Relaxed surfaces of Ba2AuCu5La2 (P-3m1)

Miller indices refer to the conventional cell with roughly a = 4.4 Å, c = 31.6 Å. A slab's termination, or an adsorbate's site, needn't be the most stable one. Unless it was free, the lattice is the bulk crystal's, which may come from another functional.

A (0001) slab (2 Au, 4 Ba, 10 Cu and 4 La atoms), relaxed in r2SCAN:
20
Lattice="4.4273 0 0 -2.2137 3.8342 0 0 0 43.6074" pbc="T T F"
Ba 2.214 1.278 7.953
Cu 0 0 9.998
Cu 0 2.556 9.999
La 2.214 1.278 11.844
Cu 0 0 13.689
Cu 0 2.556 13.701
La 2.214 1.278 15.527
Au 0 0 17.493
Cu 0 2.556 17.461
Ba 2.214 1.278 19.668
Ba 0 2.556 23.94
Au 0 0 26.115
Cu 2.214 1.278 26.146
La 0 2.556 28.081
Cu 0 0 29.919
Cu 2.214 1.278 29.907
La 0 2.556 31.764
Cu 0 0 33.61
Cu 2.214 1.278 33.609
Ba 0 2.556 35.654

A (0001) slab with Ba4Cu8La2 beyond the crystal's formula (2 Au, 8 Ba, 18 Cu and 6 La atoms), relaxed in r2SCAN:
34
Lattice="4.4273 0 0 -2.2137 3.8342 0 0 0 67.3681" pbc="T T F"
Ba 0 2.556 7.743
Cu 0 0 9.808
Cu 2.214 1.278 9.808
La 0 2.556 11.62
Cu 0 0 13.407
Cu 2.214 1.278 13.408
Ba 0 2.556 15.536
Ba 2.214 1.278 19.772
Cu 0 0 21.898
Cu 0 2.556 21.897
La 2.214 1.278 23.714
Cu 0 0 25.541
Cu 0 2.556 25.551
La 2.214 1.278 27.392
Cu 0 2.556 29.335
Au 0 0 29.368
Ba 2.214 1.278 31.54
Ba 0 2.556 35.828
Au 0 0 38.001
Cu 2.214 1.278 38.033
La 0 2.556 39.976
Cu 0 0 41.827
Cu 2.214 1.278 41.817
La 0 2.556 43.654
Cu 0 0 45.47
Cu 2.214 1.278 45.471
Ba 0 2.556 47.597
Ba 2.214 1.278 51.832
Cu 0 0 53.961
Cu 0 2.556 53.96
La 2.214 1.278 55.749
Cu 0 0 57.56
Cu 0 2.556 57.56
Ba 2.214 1.278 59.625

A (0001) slab with AuBa2Cu3La2 beyond the crystal's formula (8 Au, 16 Ba, 38 Cu and 16 La atoms), relaxed in r2SCAN:
78
Lattice="4.4273 0 0 0 7.6683 0 0 0 75.6452" pbc="T T F"
Ba 0 2.531 8.009
Ba 2.214 6.398 8.033
Au 0 0.027 10.093
Au 2.214 3.766 10.086
Cu 0 5.084 10.142
La 0 2.514 12.05
La 2.214 6.396 12.055
Cu 0 5.095 13.843
Cu 2.214 1.267 13.917
Cu 2.214 3.819 13.859
Cu 0 7.651 13.895
La 0 2.557 15.707
La 2.214 6.365 15.712
Cu 2.214 1.269 17.504
Cu 2.214 3.821 17.526
Cu 0 5.105 17.532
Cu 0 7.658 17.511
Ba 0 2.545 19.642
Ba 2.214 6.386 19.644
Ba 2.214 1.286 23.903
Ba 0 5.121 23.902
Cu 0 0.01 26.027
Cu 0 2.563 26.024
Cu 2.214 3.844 26.026
Cu 2.214 6.397 26.025
La 2.214 1.286 27.84
La 0 5.12 27.841
Cu 0 0.01 29.674
Cu 0 2.564 29.683
Cu 2.214 3.844 29.674
Cu 2.214 6.398 29.683
La 2.214 1.287 31.53
La 0 5.121 31.53
Au 0 0.009 33.507
Cu 0 2.564 33.472
Au 2.214 3.843 33.507
Cu 2.214 6.398 33.472
Ba 2.214 1.287 35.676
Ba 0 5.121 35.676
Ba 0 2.547 39.969
Ba 2.214 6.381 39.97
Au 2.214 3.825 42.139
Au 0 7.66 42.138
Cu 2.214 1.27 42.173
Cu 0 5.104 42.173
La 0 2.547 44.115
La 2.214 6.382 44.115
Cu 2.214 1.271 45.963
Cu 2.214 3.825 45.971
Cu 0 5.105 45.962
Cu 0 7.659 45.972
La 0 2.548 47.805
La 2.214 6.382 47.805
Cu 2.214 1.271 49.62
Cu 2.214 3.824 49.619
Cu 0 5.105 49.621
Cu 0 7.659 49.618
Ba 0 2.548 51.743
Ba 2.214 6.383 51.742
Ba 2.214 1.282 56.002
Ba 0 5.123 56.003
Cu 0 0.011 58.134
Cu 0 2.563 58.113
Cu 2.214 3.847 58.119
Cu 2.214 6.399 58.141
La 2.214 1.303 59.933
La 0 5.111 59.938
Cu 2.214 6.401 61.728
Cu 0 0.018 61.75
Cu 0 2.573 61.802
Cu 2.214 3.849 61.786
La 2.214 1.273 63.59
La 0 5.155 63.596
Cu 0 2.585 65.503
Au 2.214 3.903 65.559
Au 0 7.641 65.552
Ba 2.214 1.27 67.612
Ba 0 5.137 67.637

A (0001) slab with AuCu5La4 beyond the crystal's formula (4 Au, 6 Ba, 20 Cu and 10 La atoms), relaxed in r2SCAN:
40
Lattice="4.4273 0 0 0 7.6683 0 0 0 43.6074" pbc="T T F"
Ba 2.214 1.284 7.835
La 0 5.118 8.339
Cu 0 2.569 9.915
Cu 2.214 3.846 9.911
Cu 2.214 6.39 9.911
Cu 0 7.667 9.916
La 2.214 1.284 11.748
La 0 5.117 11.845
Cu 0 0.013 13.65
Cu 0 2.554 13.664
Cu 2.214 3.834 13.673
Cu 2.214 6.402 13.684
La 2.214 1.285 15.502
La 0 5.12 15.515
Cu 0 2.561 17.442
Cu 2.214 6.396 17.45
Au 0 0.007 17.475
Au 2.214 3.84 17.483
Ba 2.214 1.283 19.649
Ba 0 5.119 19.652
Ba 0 2.55 23.955
Ba 2.214 6.385 23.959
Au 2.214 3.829 26.125
Au 0 7.661 26.132
Cu 2.214 1.272 26.158
Cu 0 5.107 26.165
La 0 2.548 28.093
La 2.214 6.383 28.105
Cu 2.214 1.266 29.924
Cu 2.214 3.835 29.934
Cu 0 5.114 29.943
Cu 0 7.655 29.957
La 0 2.552 31.762
La 2.214 6.385 31.86
Cu 0 0.002 33.691
Cu 2.214 1.278 33.696
Cu 2.214 3.822 33.696
Cu 0 5.099 33.692
La 0 2.55 35.268
Ba 2.214 6.384 35.773

A (0001) slab with AuBa2Cu beyond the crystal's formula (4 Au, 8 Ba, 16 Cu and 6 La atoms), relaxed in r2SCAN:
34
Lattice="4.4273 0 0 -2.2137 3.8342 0 0 0 67.7931" pbc="T T F"
Ba 2.214 1.278 7.73
Cu 0 0 9.779
Cu 0 2.556 9.792
La 2.214 1.278 11.597
Cu 0 2.556 13.507
Au 0 0 13.559
Ba 2.214 1.278 15.721
Ba 0 2.556 19.993
Au 0 0 22.165
Cu 2.214 1.278 22.2
La 0 2.556 24.143
Cu 0 0 25.993
Cu 2.214 1.278 25.983
La 0 2.556 27.821
Cu 0 0 29.636
Cu 2.214 1.278 29.638
Ba 0 2.556 31.764
Ba 2.214 1.278 36.029
Cu 0 0 38.157
Cu 0 2.556 38.155
La 2.214 1.278 39.972
Cu 0 0 41.8
Cu 0 2.556 41.81
La 2.214 1.278 43.65
Au 0 0 45.628
Cu 0 2.556 45.593
Ba 2.214 1.278 47.8
Ba 0 2.556 52.072
Au 0 0 54.234
Cu 2.214 1.278 54.286
La 0 2.556 56.196
Cu 0 0 58.014
Cu 2.214 1.278 58.001
Ba 0 2.556 60.063

A (0001) slab with Ba4Cu4 beyond the crystal's formula (2 Au, 8 Ba, 14 Cu and 4 La atoms), relaxed in r2SCAN:
28
Lattice="4.4273 0 0 -2.2137 3.8342 0 0 0 60.0039" pbc="T T F"
Ba 0 2.556 7.707
Cu 0 0 9.732
Cu 2.214 1.278 9.733
Ba 0 2.556 11.856
Ba 2.214 1.278 16.088
Cu 0 0 18.215
Cu 0 2.556 18.212
La 2.214 1.278 20.029
Cu 0 0 21.859
Cu 0 2.556 21.868
La 2.214 1.278 23.712
Au 0 0 25.689
Cu 0 2.556 25.652
Ba 2.214 1.278 27.859
Ba 0 2.556 32.145
Au 0 0 34.315
Cu 2.214 1.278 34.352
La 0 2.556 36.292
Cu 0 0 38.145
Cu 2.214 1.278 38.136
La 0 2.556 39.975
Cu 0 0 41.789
Cu 2.214 1.278 41.792
Ba 0 2.556 43.916
Ba 2.214 1.278 48.148
Cu 0 0 50.271
Cu 0 2.556 50.271
Ba 2.214 1.278 52.297
